Relaxed surfaces of Cu2Mn3As3O12 (C2/c)

Miller indices refer to the conventional cell with roughly a = 12.2 Å, b = 12.9 Å, c = 6.8 Å, beta = 114.0°. A slab's termination, or an adsorbate's site, needn't be the most stable one. Unless it was free, the lattice is the bulk crystal's, which may come from another functional.

A (110) slab with CO added as an adsorbate (6 As, 1 C, 4 Cu, 6 Mn and 25 O atoms, net moment 28 μB), relaxed in r2SCAN+U with the first 12 atoms held:
42
Lattice="6.8812 0 0 2.4696 8.6589 0 0 0 22.7614" pbc="T T F"
O 4.846 5.177 5.922
O 4.495 1.527 6.039
Cu 4.59 3.332 6.119
O 4.799 8.535 6.688
As 3.85 0.418 7.138
O 7.56 7.895 7.182
Mn 2.805 8.505 7.198
As 4.271 5.539 7.48
O 2.851 6.455 7.535
O 7.473 3.784 7.767
O 3.849 3.893 7.837
Mn 7.626 5.882 7.92
O 5.499 6.133 8.47
O 3.74 1.122 8.708
O 6.918 1.22 8.738
As 7.188 2.891 9.146
Mn 3.723 3.057 9.68
O 5.83 3.44 9.993
O 7.703 5.794 10.063
Cu 2.468 8.652 10.125
Cu 5.908 8.653 10.117
O 1.635 2.848 10.205
O 3.512 5.213 10.275
Mn 5.615 5.589 10.601
As 2.154 5.762 11.113
O 2.425 7.431 11.519
O 5.606 7.527 11.526
O 3.846 2.489 11.739
Mn 1.73 2.753 12.325
O 5.369 4.777 12.516
O 1.896 4.869 12.507
O 6.485 2.243 12.75
As 5.026 3.102 12.782
Mn 6.52 0.186 13.01
O 1.772 0.742 13.047
As 5.493 8.218 13.103
O 4.543 0.131 13.539
Cu 4.379 5.284 14.144
O 4.903 7.101 14.209
O 4.329 3.337 14.31
C 2.987 5.461 15.461
O 2.119 5.442 16.176

A (110) slab with H2O added as an adsorbate (6 As, 4 Cu, 2 H, 6 Mn and 25 O atoms, net moment 28 μB), relaxed in r2SCAN+U with the first 12 atoms held:
43
Lattice="6.8812 0 0 2.4696 8.6589 0 0 0 22.7614" pbc="T T F"
O 4.846 5.177 5.922
O 4.495 1.527 6.039
Cu 4.59 3.332 6.119
O 4.799 8.535 6.688
As 3.85 0.418 7.138
O 7.56 7.895 7.182
Mn 2.805 8.505 7.198
As 4.271 5.539 7.48
O 2.851 6.455 7.535
O 7.473 3.784 7.767
O 3.849 3.893 7.837
Mn 7.626 5.882 7.92
O 5.499 6.137 8.471
O 3.74 1.114 8.714
O 6.919 1.223 8.726
As 7.186 2.887 9.142
Mn 3.719 3.053 9.693
O 5.818 3.431 9.972
O 7.705 5.788 10.047
Cu 6.852 0.014 10.124
Cu 5.975 8.655 10.148
O 1.629 2.848 10.211
O 3.522 5.217 10.286
Mn 5.622 5.598 10.577
As 2.157 5.787 11.095
O 2.425 7.445 11.501
O 5.711 7.551 11.59
O 3.812 2.567 11.794
Mn 1.696 2.733 12.332
O 5.527 4.721 12.408
O 1.866 4.907 12.501
O 6.517 2.172 12.722
As 5.081 3.071 12.79
O 1.774 0.676 13.149
As 5.599 8.296 13.146
Mn 6.57 0.057 13.194
O 4.54 0.446 13.522
H 1.791 6.09 13.786
Cu 4.942 5.324 14.154
O 4.535 3.503 14.346
O 5.4 7.08 14.312
O 8.663 6.891 14.369
H 7.751 6.959 14.695

A (110) slab with H2O added as an adsorbate (6 As, 4 Cu, 2 H, 6 Mn and 25 O atoms, net moment 28 μB), relaxed in r2SCAN+U with the first 12 atoms held:
43
Lattice="6.8812 0 0 2.4696 8.6589 0 0 0 22.7614" pbc="T T F"
O 4.846 5.177 5.922
O 4.495 1.527 6.039
Cu 4.59 3.332 6.119
O 4.799 8.535 6.688
As 3.85 0.418 7.138
O 7.56 7.895 7.182
Mn 2.805 8.505 7.198
As 4.271 5.539 7.48
O 2.851 6.455 7.535
O 7.473 3.784 7.767
O 3.849 3.893 7.837
Mn 7.626 5.882 7.92
O 5.493 6.112 8.485
O 3.717 1.078 8.728
O 6.96 1.279 8.655
As 7.22 2.907 9.158
Mn 3.698 2.994 9.666
Cu 0.107 0.084 10.035
O 5.822 3.397 9.994
O 7.701 5.76 10.034
Cu 5.755 8.561 10.09
O 1.643 2.864 10.257
O 3.518 5.127 10.34
Mn 5.628 5.446 10.647
As 2.165 5.843 11.047
O 2.46 7.509 11.363
O 5.461 7.356 11.456
O 3.903 2.121 11.734
O 6.622 1.753 12.233
Mn 1.827 2.422 12.414
As 5.245 2.658 12.588
O 5.365 4.331 12.645
O 1.855 5.212 12.564
As 5.331 7.803 13.117
Mn 8.912 8.463 13.144
O 1.763 0.45 13.246
Cu 3.577 4.969 13.579
O 6.897 8.108 13.646
O 4.435 6.607 13.92
O 2.659 3.391 14.065
O 5.094 2.186 14.307
H 3.221 2.778 14.557
H 5.656 2.798 14.805

A (110) slab with H2O added as an adsorbate (6 As, 4 Cu, 2 H, 6 Mn and 25 O atoms, net moment 28 μB), relaxed in r2SCAN+U with the first 12 atoms held:
43
Lattice="6.8812 0 0 2.4696 8.6589 0 0 0 22.7614" pbc="T T F"
O 4.846 5.177 5.922
O 4.495 1.527 6.039
Cu 4.59 3.332 6.119
O 4.799 8.535 6.688
As 3.85 0.418 7.138
O 7.56 7.895 7.182
Mn 2.805 8.505 7.198
As 4.271 5.539 7.48
O 2.851 6.455 7.535
O 7.473 3.784 7.767
O 3.849 3.893 7.837
Mn 7.626 5.882 7.92
O 6.653 1.336 8.451
O 5.477 6.105 8.515
O 3.711 1.034 8.75
As 7.102 2.863 9.087
Mn 3.609 2.991 9.662
Cu 6.491 0.129 9.818
O 5.734 3.376 9.927
O 7.737 5.653 10.086
O 1.523 2.64 10.164
Cu 6.112 8.504 10.194
O 3.482 5.022 10.55
Mn 5.634 5.399 10.636
As 2.179 5.938 11.103
O 2.565 7.608 11.072
O 5.777 7.282 11.581
O 3.794 2.154 11.675
Mn 1.627 2.007 12.193
O 5.668 4.245 12.396
O 6.426 1.584 12.46
As 5.104 2.61 12.649
O 1.889 5.86 12.764
Mn 8.974 8.146 13.085
O 1.751 0.169 13.234
As 5.601 7.824 13.213
H 1.822 4.374 13.431
O 1.838 3.421 13.737
O 7.024 8.579 13.652
H 2.72 3.266 14.134
Cu 5.038 4.805 14.12
O 4.567 2.99 14.237
O 5.262 6.579 14.293

A (110) slab with H2O added as an adsorbate (6 As, 4 Cu, 2 H, 6 Mn and 25 O atoms, net moment 28 μB), relaxed in r2SCAN+U with the first 12 atoms held:
43
Lattice="6.8812 0 0 2.4696 8.6589 0 0 0 22.7614" pbc="T T F"
O 4.846 5.177 5.922
O 4.495 1.527 6.039
Cu 4.59 3.332 6.119
O 4.799 8.535 6.688
As 3.85 0.418 7.138
O 7.56 7.895 7.182
Mn 2.805 8.505 7.198
As 4.271 5.539 7.48
O 2.851 6.455 7.535
O 7.473 3.784 7.767
O 3.849 3.893 7.837
Mn 7.626 5.882 7.92
O 5.497 6.138 8.471
O 3.737 1.113 8.714
O 6.917 1.226 8.724
As 7.181 2.89 9.143
Mn 3.714 3.051 9.692
O 5.814 3.432 9.975
O 7.702 5.79 10.046
Cu 6.856 0.017 10.122
Cu 5.954 8.656 10.147
O 1.624 2.853 10.213
O 3.518 5.216 10.285
Mn 5.62 5.601 10.578
As 2.154 5.788 11.093
O 2.419 7.448 11.498
O 5.686 7.551 11.587
O 3.81 2.564 11.797
Mn 1.689 2.738 12.333
O 5.522 4.731 12.417
O 1.859 4.912 12.501
O 6.503 2.176 12.724
As 5.074 3.082 12.793
O 1.767 0.698 13.13
As 5.572 8.293 13.143
Mn 6.561 0.065 13.188
O 4.529 0.409 13.529
H 1.812 6.094 13.783
Cu 4.892 5.333 14.149
O 4.518 3.508 14.346
O 5.289 7.099 14.311
O 8.72 6.889 14.374
H 7.831 6.962 14.749

A (110) slab (6 As, 4 Cu, 6 Mn and 24 O atoms, net moment 28 μB), relaxed in r2SCAN+U with the first 12 atoms held:
40
Lattice="6.8812 0 0 2.4696 8.6589 0 0 0 22.7614" pbc="T T F"
O 4.846 5.177 5.922
O 4.495 1.527 6.039
Cu 4.59 3.332 6.119
O 4.799 8.535 6.688
As 3.85 0.418 7.138
O 7.56 7.895 7.182
Mn 2.805 8.505 7.198
As 4.271 5.539 7.48
O 2.851 6.455 7.535
O 7.473 3.784 7.767
O 3.849 3.893 7.837
Mn 7.626 5.882 7.92
O 5.5 6.14 8.467
O 3.74 1.118 8.711
O 6.922 1.217 8.737
As 7.187 2.887 9.143
Mn 3.718 3.058 9.692
O 5.821 3.437 9.975
Cu 3.447 0.002 10.134
Cu 6.871 -0.001 10.132
O 7.704 5.815 10.051
O 1.634 2.849 10.205
O 3.515 5.229 10.279
Mn 5.619 5.609 10.565
As 2.149 5.773 11.115
O 2.416 7.441 11.528
O 5.614 7.545 11.556
O 3.84 2.523 11.792
Mn 1.714 2.775 12.336
O 5.488 4.773 12.418
O 1.865 4.872 12.489
O 6.493 2.212 12.714
As 5.07 3.126 12.775
Mn 6.529 0.166 13.054
O 1.779 0.759 13.083
As 5.499 8.247 13.128
O 4.544 0.152 13.576
Cu 4.769 5.328 14.149
O 4.885 7.132 14.237
O 4.505 3.484 14.337
